Relaxed structures from a DFT study of these cases:
- MoO2Cl2 adsorbed on a full inhibitor layer of 1,2,4-triazole (bound by triazole + NH2* → C2H2N3* + NH3; 3.4 per nm²) on amorphous Si3N4 with 4.3 NH2 and 4.3 NH per nm²
- the reaction N-H* + MoO2Cl2 → N-MoO2Cl* + HCl at a full inhibitor layer of 1,2,4-triazole (bound by triazole + NH2* → C2H2N3* + NH3; 3.4 per nm²) on amorphous Si3N4 with 4.3 NH2 and 4.3 NH per nm²
- the reaction [C2H2N3]* + MoO2Cl2 → Cl* + [C2H2N3]MoO2Cl at a full inhibitor layer of 1,2,4-triazole (bound by triazole + NH2* → C2H2N3* + NH3; 3.4 per nm²) on amorphous Si3N4 with 4.3 NH2 and 4.3 NH per nm²
- MoO2Cl2 adsorbed on a full inhibitor layer of 1,2,4-triazole (bound by triazole + NH2* → C2H2N3* + NH3; 3.4 per nm²), less one molecule per cell, on amorphous Si3N4 with 4.3 NH2 and 4.3 NH per nm²
- the reaction N-H* + MoO2Cl2 → N-MoO2Cl* + HCl at a full inhibitor layer of 1,2,4-triazole (bound by triazole + NH2* → C2H2N3* + NH3; 3.4 per nm²), less one molecule per cell, on amorphous Si3N4 with 4.3 NH2 and 4.3 NH per nm²
- the reaction [C2H2N3]* + MoO2Cl2 → Cl* + [C2H2N3]MoO2Cl at a full inhibitor layer of 1,2,4-triazole (bound by triazole + NH2* → C2H2N3* + NH3; 3.4 per nm²), less one molecule per cell, on amorphous Si3N4 with 4.3 NH2 and 4.3 NH per nm²

They can include metastable forms and reference structures, such as a clean host or a free molecule. Learned potentials proposed many of the starting structures, and made any amorphous part.

A slab (C8Cl2H28MoN54O2Si31), relaxed in r2SCAN+rVV10 with the first 39 atoms held:
126
Lattice="10.7284 0 0 0.5929 10.8538 0 0 0 25" pbc="T T F"
H 2.188 4.547 6
H 5.754 2.33 6.18
H 10.494 4.261 6.169
H 3.997 7.335 6.398
H 6.981 8.052 6.418
H 3.483 2.948 6.589
H 6.258 10.457 6.727
H 5.228 4.859 6.786
Si 1.007 4.577 6.898
H 1.956 8.568 7.009
H 10.335 1.802 7.179
N 3.734 6.919 7.282
Si 5.192 1.868 7.478
N 3.711 2.662 7.536
N 8.811 6.255 7.483
H 2.967 10.382 7.474
N 5.474 0.144 7.553
H 8.732 0.884 7.606
H 11.187 8.916 7.608
N 0.959 6.191 7.706
Si 7.428 7.49 7.714
N 8.138 0.096 7.828
Si 4.791 5.75 7.882
Si 2.231 7.385 7.867
N 10.335 8.554 8.019
N 1.193 3.546 8.275
Si 10.277 6.88 8.401
N 3.258 10.443 8.433
Si 10.619 2.415 8.501
N 6.178 6.616 8.522
Si 6.697 0.455 8.707
N 6.376 2.136 8.839
Si 2.889 3.427 8.774
Si 9.291 9.658 8.783
Si 8.696 4.95 8.914
N 7.897 8.588 8.904
N 9.094 3.269 8.985
N 3.942 4.813 9.137
N 2.371 7.853 9.543
Si 2.265 0.801 9.61
N 0.549 1.155 9.574
Si 3.477 9.266 9.637
Si 7.488 3.029 9.846
N 9.802 5.958 9.79
N 7.273 4.74 9.894
N 3.087 2.267 9.992
N 4.978 8.646 10.033
Si 6.638 8.919 10.035
Si 6.421 6.2 10.219
N 7.109 10.531 10.335
N 9.659 10.551 10.3
Si 3.941 5.085 10.827
N 3.425 10.57 10.796
Si 10.54 0.267 10.91
Si 1.956 7.083 11.104
N 7.038 7.589 11.085
N 5.007 6.294 11.248
N 2.314 5.346 11.289
N 7.744 2.45 11.479
Si 10.019 5.763 11.46
Si 8.441 10.35 11.488
Si 3.668 2.451 11.608
N 4.656 3.795 11.639
Si 4.683 7.951 11.635
N 0.992 9.68 11.605
N 10.509 4.124 11.849
N 11.104 7.061 11.753
N 3.021 7.992 12.149
N 4.743 1.249 12.174
Si 4.364 10.697 12.247
N 10.473 1.363 12.295
Si 9.399 2.775 12.337
Si 1.438 4.226 12.296
N 8.975 8.867 12.288
Si 10.643 8.594 12.417
Si 6.44 1.687 12.513
N 2.214 2.705 12.549
N 8.695 6.029 12.512
Si 7.955 7.535 12.491
H 4.946 4.062 12.593
N 5.259 9.267 12.635
N 7.388 0.344 12.905
Si 2.137 9.357 12.905
Si 1.288 1.393 13.204
H 8.574 5.328 13.242
N 2.943 10.845 13.297
H 5.247 9.113 13.642
H 7.794 10.535 13.661
N 8.955 3.323 13.882
N 1.493 5.047 13.916
H 3.39 6.035 13.905
N 0.806 8.858 13.871
N 6.181 2.485 14.109
N 7.19 7.701 14.089
N 5.542 3.672 14.327
H 9.699 3.785 14.404
C 2.474 5.799 14.419
H 6.217 5.834 14.44
H 8.36 2.792 14.496
N 0.466 5.011 14.815
C 6.462 6.822 14.809
H 0.798 8.386 14.762
N 7.342 8.842 14.84
N 0.876 1.761 14.87
O 3.544 8.435 15.135
H 9.785 0.72 15.289
C 6.287 1.857 15.31
H 6.752 0.891 15.427
C 5.322 3.675 15.634
N 2.124 6.264 15.609
C 10.629 1.271 15.677
N 1.832 2.351 15.664
C 0.886 5.743 15.818
N 6.125 7.323 15.982
C 6.695 8.556 15.953
H 4.839 4.503 16.135
N 5.77 2.579 16.282
H 11.032 5.93 16.706
Mo 3.052 8.03 16.726
H 6.625 9.257 16.77
N 0.146 1.54 16.939
C 1.337 2.198 16.874
O 1.445 8.497 16.901
H 1.853 2.574 17.745
Cl 4.127 9.602 17.977
Cl 3.628 6.279 18.128

A slab (C8Cl2H28MoN54O2Si31), relaxed in r2SCAN+rVV10 with the first 39 atoms held:
126
Lattice="10.7284 0 0 0.5929 10.8538 0 0 0 25" pbc="T T F"
H 2.188 4.547 6
H 5.754 2.33 6.18
H 10.494 4.261 6.169
H 3.997 7.335 6.398
H 6.981 8.052 6.418
H 3.483 2.948 6.589
H 6.258 10.457 6.727
H 5.228 4.859 6.786
Si 1.007 4.577 6.898
H 1.956 8.568 7.009
H 10.335 1.802 7.179
N 3.734 6.919 7.282
Si 5.192 1.868 7.478
N 3.711 2.662 7.536
N 8.811 6.255 7.483
H 2.967 10.382 7.474
N 5.474 0.144 7.553
H 8.732 0.884 7.606
H 11.187 8.916 7.608
N 0.959 6.191 7.706
Si 7.428 7.49 7.714
N 8.138 0.096 7.828
Si 4.791 5.75 7.882
Si 2.231 7.385 7.867
N 10.335 8.554 8.019
N 1.193 3.546 8.275
Si 10.277 6.88 8.401
N 3.258 10.443 8.433
Si 10.619 2.415 8.501
N 6.178 6.616 8.522
Si 6.697 0.455 8.707
N 6.376 2.136 8.839
Si 2.889 3.427 8.774
Si 9.291 9.658 8.783
Si 8.696 4.95 8.914
N 7.897 8.588 8.904
N 9.094 3.269 8.985
N 3.942 4.813 9.137
N 2.371 7.853 9.543
Si 2.267 0.799 9.613
N 0.55 1.155 9.57
Si 3.48 9.263 9.635
Si 7.488 3.029 9.845
N 9.803 5.957 9.787
N 7.273 4.741 9.893
N 3.085 2.268 9.996
N 4.979 8.642 10.027
Si 6.638 8.92 10.036
Si 6.423 6.201 10.221
N 7.105 10.532 10.333
N 9.65 10.562 10.297
Si 3.944 5.081 10.827
N 3.427 10.565 10.799
Si 10.532 0.277 10.901
Si 1.963 7.077 11.103
N 7.03 7.593 11.095
N 5.007 6.29 11.245
N 2.317 5.342 11.291
N 7.747 2.452 11.477
Si 10.02 5.765 11.456
Si 8.435 10.354 11.488
Si 3.668 2.452 11.614
N 4.658 3.792 11.641
Si 4.695 7.947 11.635
N 0.983 9.683 11.581
N 11.109 7.059 11.748
N 10.51 4.125 11.849
N 3.027 7.995 12.143
N 4.743 1.25 12.177
Si 4.376 10.693 12.249
N 10.473 1.363 12.291
Si 9.399 2.778 12.336
Si 1.437 4.227 12.3
N 8.976 8.867 12.279
Si 10.643 8.593 12.405
Si 6.44 1.695 12.512
N 8.692 6.028 12.499
Si 7.95 7.536 12.504
N 2.215 2.706 12.559
H 4.966 4.071 12.588
N 5.274 9.266 12.625
N 7.381 0.346 12.906
Si 2.136 9.369 12.855
Si 1.287 1.39 13.206
H 8.585 5.322 13.226
N 2.946 10.837 13.298
H 5.342 9.109 13.629
H 7.758 10.532 13.653
N 8.954 3.324 13.882
N 1.482 5.054 13.919
N 0.827 8.859 13.853
H 3.409 5.982 13.954
N 6.184 2.512 14.094
N 7.278 7.683 14.147
N 5.608 3.734 14.299
H 9.696 3.792 14.402
C 2.467 5.787 14.437
H 8.368 2.784 14.497
H 0.839 8.341 14.718
N 0.431 5.056 14.794
H 7.028 5.66 14.796
N 7.314 8.884 14.826
N 0.847 1.745 14.866
C 7.091 6.704 15.068
H 9.755 0.682 15.227
O 4.072 8.016 15.203
C 6.259 1.893 15.302
H 6.672 0.903 15.428
C 10.58 1.243 15.642
C 5.391 3.764 15.607
N 2.095 6.287 15.61
N 1.768 2.351 15.688
C 0.839 5.797 15.795
H 4.956 4.622 16.1
C 7.137 8.524 16.083
N 5.783 2.652 16.266
N 6.995 7.19 16.285
H 10.964 6.007 16.662
Mo 3.389 7.796 16.753
N 10.78 1.52 16.909
C 1.236 2.194 16.882
H 7.108 9.249 16.882
Cl 1.253 8.529 17.325
O 4.054 6.445 17.497
H 1.718 2.576 17.769
Cl 4.313 9.54 17.894

A slab (C8Cl2H28MoN54O2Si31), relaxed in r2SCAN+rVV10 with the first 39 atoms held:
126
Lattice="10.7284 0 0 0.5929 10.8538 0 0 0 25" pbc="T T F"
H 2.188 4.547 6
H 5.754 2.33 6.18
H 10.494 4.261 6.169
H 3.997 7.335 6.398
H 6.981 8.052 6.418
H 3.483 2.948 6.589
H 6.258 10.457 6.727
H 5.228 4.859 6.786
Si 1.007 4.577 6.898
H 1.956 8.568 7.009
H 10.335 1.802 7.179
N 3.734 6.919 7.282
Si 5.192 1.868 7.478
N 3.711 2.662 7.536
N 8.811 6.255 7.483
H 2.967 10.382 7.474
N 5.474 0.144 7.553
H 8.732 0.884 7.606
H 11.187 8.916 7.608
N 0.959 6.191 7.706
Si 7.428 7.49 7.714
N 8.138 0.096 7.828
Si 4.791 5.75 7.882
Si 2.231 7.385 7.867
N 10.335 8.554 8.019
N 1.193 3.546 8.275
Si 10.277 6.88 8.401
N 3.258 10.443 8.433
Si 10.619 2.415 8.501
N 6.178 6.616 8.522
Si 6.697 0.455 8.707
N 6.376 2.136 8.839
Si 2.889 3.427 8.774
Si 9.291 9.658 8.783
Si 8.696 4.95 8.914
N 7.897 8.588 8.904
N 9.094 3.269 8.985
N 3.942 4.813 9.137
N 2.371 7.853 9.543
Si 2.255 0.79 9.614
N 0.534 1.141 9.576
Si 3.489 9.255 9.626
Si 7.486 3.037 9.83
N 9.814 5.964 9.79
N 7.277 4.749 9.891
N 3.071 2.262 9.992
N 4.988 8.633 9.992
Si 6.64 8.932 10.041
Si 6.431 6.212 10.223
N 7.117 10.537 10.346
N 9.651 10.503 10.316
Si 3.946 5.091 10.824
N 3.413 10.55 10.8
Si 10.522 0.246 10.906
Si 1.964 7.084 11.11
N 7.024 7.617 11.128
N 5.016 6.293 11.236
N 2.319 5.348 11.303
N 7.748 2.459 11.443
Si 10.03 5.765 11.46
Si 8.44 10.292 11.524
Si 3.682 2.457 11.594
N 4.664 3.796 11.616
Si 4.731 7.955 11.621
N 0.966 9.668 11.631
N 10.506 4.104 11.812
N 0.394 7.053 11.807
N 3.055 8 12.119
N 4.753 1.256 12.152
Si 4.394 10.701 12.234
N 10.476 1.354 12.292
Si 9.385 2.767 12.292
Si 1.429 4.222 12.288
N 9.005 8.828 12.378
Si 6.455 1.686 12.479
H 5.037 4.086 12.536
N 8.701 6.002 12.494
Si 10.682 8.573 12.534
N 2.23 2.71 12.555
Si 7.949 7.504 12.553
N 5.271 9.288 12.585
Si 2.186 9.375 12.819
N 7.35 0.319 12.878
H 8.435 5.205 13.07
Si 1.287 1.393 13.165
N 2.355 0.016 13.281
H 5.671 9.19 13.543
N 8.901 3.254 13.837
H 8.242 10.841 13.809
N 1.362 4.993 13.925
N 0.992 8.781 13.948
N 6.173 2.553 14.03
H 3.036 6.322 14.002
N 5.798 3.861 14.164
N 7.234 7.477 14.189
H 8.356 2.647 14.428
H 9.64 3.731 14.36
C 2.13 5.95 14.453
N 0.264 4.842 14.731
N 6.6 8.531 14.798
N 0.984 1.908 14.872
H 8.04 5.649 14.981
C 7.528 6.578 15.17
C 6.079 1.968 15.252
H 2.876 2.782 15.308
H 6.349 0.936 15.433
H 9.859 0.952 15.475
C 5.514 3.97 15.453
O 3.363 8.419 15.55
N 1.572 6.437 15.55
Cl 9.279 10.438 15.604
N 10.628 1.719 15.662
C 1.898 2.5 15.67
C 0.435 5.72 15.688
Mo 1.725 8.792 15.799
H 5.205 4.908 15.892
C 6.539 8.184 16.063
N 5.677 2.832 16.165
O 1.826 10.424 16.23
N 7.102 6.982 16.344
H 10.465 5.867 16.498
H 6.073 8.817 16.801
C 0.215 2.183 16.86
N 1.448 2.701 16.895
H 10.261 2.11 17.691
Cl 0.78 8.155 17.806

A slab (C8ClH27MoN54O2Si31), relaxed in r2SCAN+rVV10 with the first 39 atoms held:
124
Lattice="10.7284 0 0 0.5929 10.8538 0 0 0 25" pbc="T T F"
H 2.188 4.547 6
H 5.754 2.33 6.18
H 10.494 4.261 6.169
H 3.997 7.335 6.398
H 6.981 8.052 6.418
H 3.483 2.948 6.589
H 6.258 10.457 6.727
H 5.228 4.859 6.786
Si 1.007 4.577 6.898
H 1.956 8.568 7.009
H 10.335 1.802 7.179
N 3.734 6.919 7.282
Si 5.192 1.868 7.478
N 3.711 2.662 7.536
N 8.811 6.255 7.483
H 2.967 10.382 7.474
N 5.474 0.144 7.553
H 8.732 0.884 7.606
H 11.187 8.916 7.608
N 0.959 6.191 7.706
Si 7.428 7.49 7.714
N 8.138 0.096 7.828
Si 4.791 5.75 7.882
Si 2.231 7.385 7.867
N 10.335 8.554 8.019
N 1.193 3.546 8.275
Si 10.277 6.88 8.401
N 3.258 10.443 8.433
Si 10.619 2.415 8.501
N 6.178 6.616 8.522
Si 6.697 0.455 8.707
N 6.376 2.136 8.839
Si 2.889 3.427 8.774
Si 9.291 9.658 8.783
Si 8.696 4.95 8.914
N 7.897 8.588 8.904
N 9.094 3.269 8.985
N 3.942 4.813 9.137
N 2.371 7.853 9.543
Si 2.255 0.794 9.612
N 0.538 1.144 9.571
Si 3.483 9.26 9.631
Si 7.483 3.029 9.839
N 9.803 5.971 9.792
N 7.277 4.743 9.897
N 3.077 2.262 9.989
N 4.984 8.646 10.021
Si 6.642 8.927 10.037
Si 6.433 6.209 10.222
N 7.115 10.533 10.341
N 9.653 10.522 10.309
Si 3.947 5.09 10.828
N 3.407 10.555 10.801
Si 10.522 0.269 10.91
Si 1.96 7.081 11.107
N 7.044 7.608 11.102
N 5.018 6.296 11.245
N 2.319 5.351 11.295
N 7.732 2.424 11.45
Si 10.022 5.77 11.461
Si 8.445 10.327 11.509
Si 3.66 2.456 11.603
N 4.652 3.797 11.64
Si 4.711 7.955 11.631
N 0.959 9.682 11.632
N 10.506 4.118 11.804
N 0.387 7.063 11.79
N 3.039 8.003 12.128
N 4.737 1.257 12.164
Si 4.364 10.711 12.245
N 10.455 1.371 12.281
Si 9.378 2.784 12.301
Si 1.427 4.221 12.284
N 8.999 8.86 12.374
Si 6.436 1.681 12.505
N 2.211 2.703 12.549
N 8.699 6.023 12.509
Si 7.958 7.528 12.522
Si 10.673 8.579 12.511
H 4.919 4.052 12.604
N 5.26 9.288 12.615
Si 2.166 9.382 12.829
N 7.371 0.332 12.904
Si 1.251 1.407 13.208
H 8.534 5.278 13.189
N 2.337 0.016 13.289
H 5.445 9.178 13.61
H 7.786 10.555 13.685
N 8.86 3.367 13.804
N 1.399 5.006 13.908
H 3.13 6.26 13.998
N 0.955 8.773 13.95
N 6.174 2.45 14.112
N 7.153 7.608 14.099
N 5.464 3.591 14.343
H 9.638 3.813 14.302
H 8.453 2.697 14.439
C 2.214 5.915 14.45
H 6.596 5.575 14.453
N 0.313 4.867 14.726
C 6.644 6.588 14.828
N 0.856 1.878 14.854
N 7.076 8.751 14.866
C 6.443 1.888 15.318
H 7.011 0.977 15.43
O 3.421 8.483 15.438
N 10.387 1.667 15.49
H 2.754 2.623 15.517
N 1.695 6.388 15.573
C 5.368 3.642 15.665
C 0.534 5.701 15.709
C 1.729 2.387 15.767
Mo 1.772 8.751 15.761
N 6.233 6.991 16.01
C 6.516 8.318 15.983
H 4.883 4.465 16.171
O 1.764 10.37 16.222
N 5.958 2.611 16.307
H 10.588 5.833 16.538
C 10.628 2.091 16.712
H 6.302 8.986 16.803
N 1.161 2.55 16.934
H 9.868 2.058 17.479
Cl 0.753 8.121 17.753

A slab (C8Cl2H28MoN54O2Si31), relaxed in r2SCAN+rVV10 with the first 39 atoms held:
126
Lattice="10.7284 0 0 0.5929 10.8538 0 0 0 25" pbc="T T F"
H 2.188 4.547 6
H 5.754 2.33 6.18
H 10.494 4.261 6.169
H 3.997 7.335 6.398
H 6.981 8.052 6.418
H 3.483 2.948 6.589
H 6.258 10.457 6.727
H 5.228 4.859 6.786
Si 1.007 4.577 6.898
H 1.956 8.568 7.009
H 10.335 1.802 7.179
N 3.734 6.919 7.282
Si 5.192 1.868 7.478
N 3.711 2.662 7.536
N 8.811 6.255 7.483
H 2.967 10.382 7.474
N 5.474 0.144 7.553
H 8.732 0.884 7.606
H 11.187 8.916 7.608
N 0.959 6.191 7.706
Si 7.428 7.49 7.714
N 8.138 0.096 7.828
Si 4.791 5.75 7.882
Si 2.231 7.385 7.867
N 10.335 8.554 8.019
N 1.193 3.546 8.275
Si 10.277 6.88 8.401
N 3.258 10.443 8.433
Si 10.619 2.415 8.501
N 6.178 6.616 8.522
Si 6.697 0.455 8.707
N 6.376 2.136 8.839
Si 2.889 3.427 8.774
Si 9.291 9.658 8.783
Si 8.696 4.95 8.914
N 7.897 8.588 8.904
N 9.094 3.269 8.985
N 3.942 4.813 9.137
N 2.371 7.853 9.543
Si 2.267 0.799 9.613
N 0.55 1.151 9.565
Si 3.482 9.261 9.633
Si 7.488 3.029 9.841
N 9.803 5.958 9.785
N 7.273 4.74 9.891
N 3.078 2.272 10.003
N 4.979 8.636 10.017
Si 6.636 8.924 10.035
Si 6.424 6.201 10.219
N 7.109 10.535 10.332
N 9.656 10.556 10.298
Si 3.943 5.083 10.829
N 3.43 10.563 10.796
Si 10.538 0.276 10.902
Si 1.969 7.081 11.11
N 7.026 7.598 11.097
N 5.01 6.289 11.243
N 2.32 5.346 11.305
Si 10.023 5.762 11.45
N 7.747 2.446 11.468
Si 8.44 10.35 11.487
Si 3.661 2.459 11.622
N 4.659 3.794 11.644
Si 4.707 7.947 11.632
N 0.983 9.685 11.597
N 11.112 7.056 11.75
N 10.508 4.126 11.845
N 3.039 8.001 12.145
N 4.74 1.258 12.183
Si 4.373 10.702 12.245
N 10.486 1.371 12.279
Si 9.403 2.771 12.327
Si 1.431 4.239 12.317
N 8.98 8.865 12.288
Si 10.651 8.587 12.415
Si 6.441 1.698 12.506
N 8.683 6.017 12.478
Si 7.957 7.531 12.499
N 2.216 2.72 12.584
H 4.967 4.078 12.587
N 5.293 9.285 12.593
N 7.38 0.346 12.901
Si 2.141 9.369 12.865
Si 1.281 1.393 13.232
H 8.611 5.341 13.234
N 2.943 10.848 13.293
H 5.575 9.189 13.564
H 7.789 10.547 13.665
N 8.939 3.276 13.881
N 1.407 5.056 13.946
N 0.843 8.833 13.863
N 6.186 2.507 14.095
H 3.392 5.789 14.247
N 7.297 7.649 14.153
N 5.616 3.727 14.315
H 9.663 3.795 14.376
H 8.48 2.633 14.506
C 2.382 5.688 14.612
N 10.987 5.154 14.68
H 0.921 8.245 14.679
H 7.105 5.607 14.761
N 7.336 8.834 14.864
C 7.159 6.645 15.056
Cl 0.801 1.785 15.186
C 6.302 1.89 15.297
H 6.716 0.9 15.412
Cl 4.049 8.326 15.435
C 5.443 3.76 15.631
C 0.612 5.83 15.747
N 1.92 6.194 15.749
H 5.023 4.617 16.139
C 7.207 8.439 16.117
N 5.857 2.649 16.278
N 7.097 7.097 16.288
H 10.644 6.072 16.535
H 10.264 9.877 16.494
H 7.191 9.137 16.94
N 1.104 8.609 17.112
C 10.609 9.119 17.18
Mo 3.109 7.565 17.409
O 3.787 6.083 17.829
N 1.163 7.693 18.115
N 9.878 8.585 18.177
O 3.802 8.673 18.466
C 10.707 7.71 18.742
H 10.479 7.084 19.589

A slab (C6ClH26N51Si31), relaxed in r2SCAN+rVV10 with the first 39 atoms held:
115
Lattice="10.7284 0 0 0.5929 10.8538 0 0 0 25" pbc="T T F"
H 2.188 4.547 6
H 5.754 2.33 6.18
H 10.494 4.261 6.169
H 3.997 7.335 6.398
H 6.981 8.052 6.418
H 3.483 2.948 6.589
H 6.258 10.457 6.727
H 5.228 4.859 6.786
Si 1.007 4.577 6.898
H 1.956 8.568 7.009
H 10.335 1.802 7.179
N 3.734 6.919 7.282
Si 5.192 1.868 7.478
N 3.711 2.662 7.536
N 8.811 6.255 7.483
H 2.967 10.382 7.474
N 5.474 0.144 7.553
H 8.732 0.884 7.606
H 11.187 8.916 7.608
N 0.959 6.191 7.706
Si 7.428 7.49 7.714
N 8.138 0.096 7.828
Si 4.791 5.75 7.882
Si 2.231 7.385 7.867
N 10.335 8.554 8.019
N 1.193 3.546 8.275
Si 10.277 6.88 8.401
N 3.258 10.443 8.433
Si 10.619 2.415 8.501
N 6.178 6.616 8.522
Si 6.697 0.455 8.707
N 6.376 2.136 8.839
Si 2.889 3.427 8.774
Si 9.291 9.658 8.783
Si 8.696 4.95 8.914
N 7.897 8.588 8.904
N 9.094 3.269 8.985
N 3.942 4.813 9.137
N 2.371 7.853 9.543
Si 2.261 0.799 9.611
N 0.544 1.15 9.569
Si 3.478 9.262 9.633
Si 7.489 3.028 9.846
N 9.799 5.959 9.787
N 7.273 4.739 9.892
N 3.08 2.266 9.995
N 4.977 8.639 10.018
Si 6.635 8.923 10.032
Si 6.425 6.2 10.217
N 7.108 10.532 10.335
N 9.654 10.547 10.304
Si 3.942 5.085 10.828
N 3.416 10.563 10.798
Si 10.53 0.28 10.911
Si 1.965 7.074 11.107
N 7.039 7.595 11.084
N 5.014 6.29 11.246
N 2.317 5.343 11.288
N 7.745 2.449 11.479
Si 10.024 5.761 11.454
Si 8.439 10.341 11.492
Si 3.657 2.456 11.614
N 4.654 3.793 11.641
Si 4.697 7.947 11.629
N 0.97 9.692 11.614
N 11.107 7.06 11.742
N 10.513 4.129 11.846
N 3.034 7.999 12.144
N 4.737 1.257 12.182
Si 4.363 10.704 12.243
N 10.478 1.375 12.289
Si 9.408 2.784 12.34
Si 1.437 4.244 12.326
N 8.978 8.865 12.322
Si 10.651 8.579 12.433
Si 6.44 1.69 12.51
N 8.689 6.02 12.495
Si 7.958 7.528 12.49
N 2.212 2.71 12.568
H 4.93 4.057 12.599
N 5.269 9.284 12.595
N 7.378 0.339 12.902
Si 2.135 9.367 12.86
Si 1.28 1.396 13.237
H 8.619 5.355 13.263
N 2.942 10.84 13.304
H 5.555 9.206 13.566
H 7.785 10.548 13.668
N 8.964 3.321 13.89
N 1.482 5.062 13.927
N 0.862 8.801 13.874
N 6.193 2.464 14.118
H 3.516 5.695 14.114
N 7.145 7.619 14.071
N 5.491 3.61 14.349
H 6.417 5.628 14.339
H 9.701 3.839 14.372
H 8.497 2.705 14.536
C 2.531 5.639 14.553
H 0.963 8.151 14.641
N 0.394 5.173 14.746
C 6.503 6.632 14.733
N 7.082 8.756 14.843
Cl 0.815 1.801 15.186
C 6.393 1.864 15.318
H 6.926 0.932 15.427
C 5.332 3.627 15.665
N 2.188 6.121 15.732
C 0.872 5.803 15.804
N 6.022 7.052 15.886
C 6.402 8.353 15.906
H 4.828 4.44 16.168
N 5.876 2.568 16.305
H 10.976 6.041 16.652
H 6.178 9.025 16.72

A molecule (C2ClH2MoN3O2), relaxed in r2SCAN+rVV10:
11
C2ClH2MoN3O2
C -1.305 0.419 1.211
N -1.964 1.173 0.328
C -1.227 1.092 -0.785
N -0.152 0.323 -0.617
N -0.205 -0.11 0.672
H -1.601 0.244 2.231
H -1.455 1.581 -1.718
Mo 1.518 -0.946 -0.142
O 1.279 -2.586 0.133
O 2.708 -0.406 0.914
Cl 2.405 -0.782 -2.227

A slab (C6Cl2H28MoN52O2Si31), relaxed in r2SCAN+rVV10 with the first 39 atoms held:
122
Lattice="10.7284 0 0 0.5929 10.8538 0 0 0 25" pbc="T T F"
H 2.188 4.547 6
H 5.754 2.33 6.18
H 10.494 4.261 6.169
H 3.997 7.335 6.398
H 6.981 8.052 6.418
H 3.483 2.948 6.589
H 6.258 10.457 6.727
H 5.228 4.859 6.786
Si 1.007 4.577 6.898
H 1.956 8.568 7.009
H 10.335 1.802 7.179
N 3.734 6.919 7.282
Si 5.192 1.868 7.478
N 3.711 2.662 7.536
N 8.811 6.255 7.483
H 2.967 10.382 7.474
N 5.474 0.144 7.553
H 8.732 0.884 7.606
H 11.187 8.916 7.608
N 0.959 6.191 7.706
Si 7.428 7.49 7.714
N 8.138 0.096 7.828
Si 4.791 5.75 7.882
Si 2.231 7.385 7.867
N 10.335 8.554 8.019
N 1.193 3.546 8.275
Si 10.277 6.88 8.401
N 3.258 10.443 8.433
Si 10.619 2.415 8.501
N 6.178 6.616 8.522
Si 6.697 0.455 8.707
N 6.376 2.136 8.839
Si 2.889 3.427 8.774
Si 9.291 9.658 8.783
Si 8.696 4.95 8.914
N 7.897 8.588 8.904
N 9.094 3.269 8.985
N 3.942 4.813 9.137
N 2.371 7.853 9.543
Si 2.259 0.797 9.611
N 0.539 1.143 9.569
Si 3.484 9.263 9.632
Si 7.501 3.023 9.848
N 9.796 5.961 9.793
N 7.272 4.736 9.892
N 3.082 2.259 9.988
N 4.98 8.636 10.031
Si 6.643 8.917 10.04
Si 6.424 6.195 10.215
N 7.099 10.53 10.344
N 9.642 10.531 10.318
Si 3.927 5.101 10.82
N 3.424 10.564 10.798
Si 10.527 0.26 10.906
Si 1.944 7.08 11.106
N 7.062 7.577 11.075
N 2.293 5.345 11.258
N 5.012 6.293 11.252
N 7.792 2.449 11.468
Si 10.011 5.761 11.46
Si 8.418 10.365 11.518
Si 3.668 2.446 11.607
N 4.627 3.8 11.599
Si 4.674 7.946 11.633
N 0.968 9.671 11.609
N 11.09 7.061 11.76
N 10.496 4.126 11.856
N 4.744 1.265 12.225
N 3.019 7.984 12.157
Si 4.377 10.707 12.245
N 10.489 1.348 12.29
Si 9.415 2.756 12.328
Si 1.429 4.226 12.284
Si 10.631 8.585 12.447
N 8.952 8.88 12.365
N 2.208 2.702 12.535
H 5.145 3.97 12.461
N 8.68 6.014 12.519
Si 7.945 7.525 12.499
Si 6.451 1.773 12.573
N 5.266 9.27 12.607
N 7.383 0.39 12.923
Si 2.131 9.363 12.868
Si 1.298 1.387 13.203
N 2.95 10.829 13.297
H 8.726 5.457 13.366
H 5.392 9.169 13.609
H 7.808 10.631 13.718
N 6.169 2.925 13.806
N 9.025 3.192 13.944
N 1.539 5.023 13.892
N 0.843 8.833 13.883
H 3.651 5.281 14.009
N 7.064 7.579 14.063
H 6.972 3.393 14.207
H 5.96 5.744 14.157
H 9.741 3.749 14.41
H 5.446 2.747 14.491
C 2.686 5.374 14.481
H 8.734 2.45 14.567
C 6.157 6.722 14.574
H 0.924 8.253 14.706
N 0.515 5.235 14.773
N 0.916 1.754 14.878
N 7.101 8.694 14.866
H 9.98 0.519 15.412
N 1.826 2.479 15.612
C 10.764 1.186 15.741
N 2.469 5.821 15.7
N 5.59 7.231 15.652
C 1.12 5.714 15.841
C 6.211 8.435 15.799
H 5.994 9.109 16.612
H 0.6 5.986 16.746
Cl 3.051 8.571 16.736
C 1.396 2.32 16.848
Cl 4.962 4.459 16.788
N 0.293 1.532 16.981
Mo 3.987 6.509 17.417
H 1.895 2.793 17.681
O 5.2 7.12 18.414
O 2.788 5.964 18.464
